Relaxed point defects in Co13Pt3 (P-6m2)

Each is one defect in a periodic cell, named by the atoms that it adds and removes. Nearby atoms may have rearranged, and its site needn't be the most stable one. Unless it was free, the lattice is the bulk crystal's, which may come from another functional.

One interstitial Be atom (BeCo52Pt12, net moment 102.1 μB), relaxed in r2SCAN with the lattice free:
65
Lattice="5.1677 -0.0038 8.264 5.1677 0.0038 -8.264 -5.1677 8.9114 -0.0041" pbc="T T T"
Co 2.579 6.066 -6.277
Co 1.359 8.12 -6.249
Co 5.17 1.048 -6.133
Co 3.43 3.952 -6.136
Pt 5.169 2.989 -4.322
Co 1.409 5.142 -4.16
Co 0.002 7.551 -4.151
Co 3.925 0.717 -4.093
Co 6.414 0.717 -4.093
Co 2.572 3.029 -4.092
Co 3.811 5.189 -4.103
Pt 2.585 7.44 -4.094
Co 5.169 1.48 -2.078
Co 3.879 3.711 -2.072
Co 6.46 3.711 -2.072
Pt 0.002 5.938 -2.122
Pt 5.169 5.944 -2.065
Pt 2.578 1.479 -2.025
Pt 7.761 1.479 -2.025
Co 1.327 3.736 -1.985
Co 2.582 5.92 -2.005
Co -1.246 8.189 -2.003
Co 1.249 8.189 -2.003
Co 3.91 8.182 -2.006
Co -1.255 2.245 0.01
Co 1.259 2.245 0.01
Co 3.945 2.235 0.002
Co 6.394 2.235 0.002
Co 0.002 4.439 -0.032
Co 2.613 4.446 -0.047
Co 5.169 4.396 -0.024
Co 7.726 4.446 -0.047
Co -3.836 6.701 -0.012
Co -1.316 6.706 -0.006
Co 1.32 6.706 -0.006
Co 3.84 6.701 -0.012
Co -2.569 8.833 0.013
Co 2.573 8.833 0.013
Co 0.002 8.91 -0.014
Be 0.002 3.031 1.619
Co 3.989 3.652 2.001
Co 6.35 3.652 2.001
Co 2.593 6.062 1.987
Co 3.813 8.116 2.015
Co 5.169 1.441 2.083
Pt 2.569 1.487 2.085
Pt 7.77 1.487 2.085
Co 1.741 3.948 2.128
Pt 0.002 5.889 2.079
Pt 5.169 5.935 2.072
Co -1.251 8.177 2.056
Co 1.255 8.177 2.056
Co 3.952 0.703 4.149
Co 6.387 0.703 4.149
Co 3.763 5.138 4.104
Co 0.002 7.506 4.133
Co 2.599 3.026 4.172
Pt 5.169 2.972 4.191
Co 1.36 5.185 4.161
Pt 2.586 7.436 4.17
Co 5.169 1.446 6.284
Co 3.844 3.732 6.279
Co 2.589 5.916 6.259
Co 1.261 8.179 6.258
Co 0.002 8.892 8.238
